Relaxed surfaces of SnGe3O8 (Immm)

Miller indices refer to the conventional cell with roughly a = 6.0 Å, b = 6.4 Å, c = 6.5 Å. A slab's termination, or an adsorbate's site, needn't be the most stable one. Unless it was free, the lattice is the bulk crystal's, which may come from another functional.

A (011) slab with H2O added as an adsorbate (Ge6H2O17Sn2), relaxed in r2SCAN with the first 14 atoms held:
27
Lattice="5.3899 0 0 -2.1446 4.9449 0 0 0 22.7914" pbc="T T F"
O 4.004 0.91 5.767
O 0.216 3.395 5.841
Ge -1.051 2.432 6.745
Ge 0.596 4.942 6.745
O 2.608 1.826 7.42
O -1.132 4.28 7.593
O -0.111 1.718 8.141
O 1.625 4.363 8.141
Ge 5.33 0.039 8.996
Sn 1.563 2.512 8.996
O 1.438 0.707 9.896
O 3.169 3.345 9.896
O 4.141 0.82 10.396
O 0.359 3.302 10.412
Ge 2.586 0.03 11.25
Ge 4.247 2.561 11.249
O 2.678 1.78 12.037
O -1.117 4.27 12.09
O -0.074 1.932 12.656
O 1.445 4.244 12.657
Ge 1.611 2.479 13.345
Sn 5.251 0.092 13.645
O 1.401 1.06 14.447
O 2.831 3.238 14.449
H 2.975 0.686 14.973
H 3.786 1.952 14.957
O 3.925 0.969 15.082

A (011) slab with H2O added as an adsorbate (Ge6H2O17Sn2), relaxed in r2SCAN with the first 14 atoms held:
27
Lattice="5.3899 0 0 -2.1446 4.9449 0 0 0 22.7914" pbc="T T F"
O 1.308 1.096 5.784
O 2.76 3.309 5.784
Sn 5.32 0.046 6.72
Ge 1.591 2.493 6.871
O -0.113 1.927 7.625
O 1.432 4.281 7.625
O 2.645 1.802 8.238
O -1.104 4.262 8.228
Ge 2.596 0.046 9.043
Ge 4.236 2.545 9.043
O 4.141 0.82 9.896
O 0.359 3.302 9.879
O 1.438 0.707 10.396
O 3.169 3.345 10.396
Ge 5.348 0.046 11.3
Sn 1.552 2.5 11.299
O 1.679 4.331 12.144
O -0.119 1.718 12.185
O -1.075 4.289 12.702
O 2.625 1.759 12.848
Ge 0.6 4.918 13.468
Ge 4.281 2.463 13.652
O 0.345 3.353 14.399
O 4.046 0.807 14.495
H 2.922 4.331 14.836
H 2.13 3.013 14.892
O 3.052 3.352 14.962

A (011) slab with H2O added as an adsorbate (Ge6H2O17Sn2), relaxed in r2SCAN with the first 14 atoms held:
27
Lattice="5.3899 0 0 -2.1446 4.9449 0 0 0 22.7914" pbc="T T F"
O 4.004 0.91 5.767
O 0.216 3.395 5.841
Ge -1.051 2.432 6.745
Ge 0.596 4.942 6.745
O 2.608 1.826 7.42
O -1.132 4.28 7.593
O -0.111 1.718 8.141
O 1.625 4.363 8.141
Ge 5.33 0.039 8.996
Sn 1.563 2.512 8.996
O 1.438 0.707 9.896
O 3.169 3.345 9.896
O 4.141 0.82 10.396
O 0.359 3.302 10.412
Ge 2.6 0.055 11.247
Ge 4.229 2.538 11.247
O -1.073 4.241 12.048
O 2.645 1.801 12.081
O -0.093 1.907 12.663
O 1.459 4.272 12.662
Sn 5.325 0.042 13.481
Ge 1.528 2.535 13.551
O 1.392 0.968 14.466
O 2.911 3.283 14.465
H -0.695 3.069 14.866
O 0.236 3.384 14.933
H 0.153 4.364 14.864

A (011) slab with H2O added as an adsorbate (Ge6H2O17Sn2), relaxed in HSE06+D4 with the first 14 atoms held:
27
Lattice="5.3899 0 0 -2.1446 4.9449 0 0 0 22.7914" pbc="T T F"
O 4.004 0.91 5.767
O 0.216 3.395 5.841
Ge -1.051 2.432 6.745
Ge 0.596 4.942 6.745
O 2.608 1.826 7.42
O -1.132 4.28 7.593
O -0.111 1.718 8.141
O 1.625 4.363 8.141
Ge 5.33 0.039 8.996
Sn 1.563 2.512 8.996
O 1.438 0.707 9.896
O 3.169 3.345 9.896
O 4.141 0.82 10.396
O 0.359 3.302 10.412
Ge 2.587 0.029 11.237
Ge 4.248 2.56 11.236
O 2.679 1.779 12.012
O -1.11 4.266 12.071
O -0.071 1.93 12.63
O 1.447 4.243 12.631
Ge 1.611 2.479 13.31
Sn 5.253 0.09 13.606
O 1.398 1.058 14.401
O 2.832 3.24 14.402
H 2.968 0.692 14.921
H 3.782 1.952 14.911
O 3.916 0.972 15.024
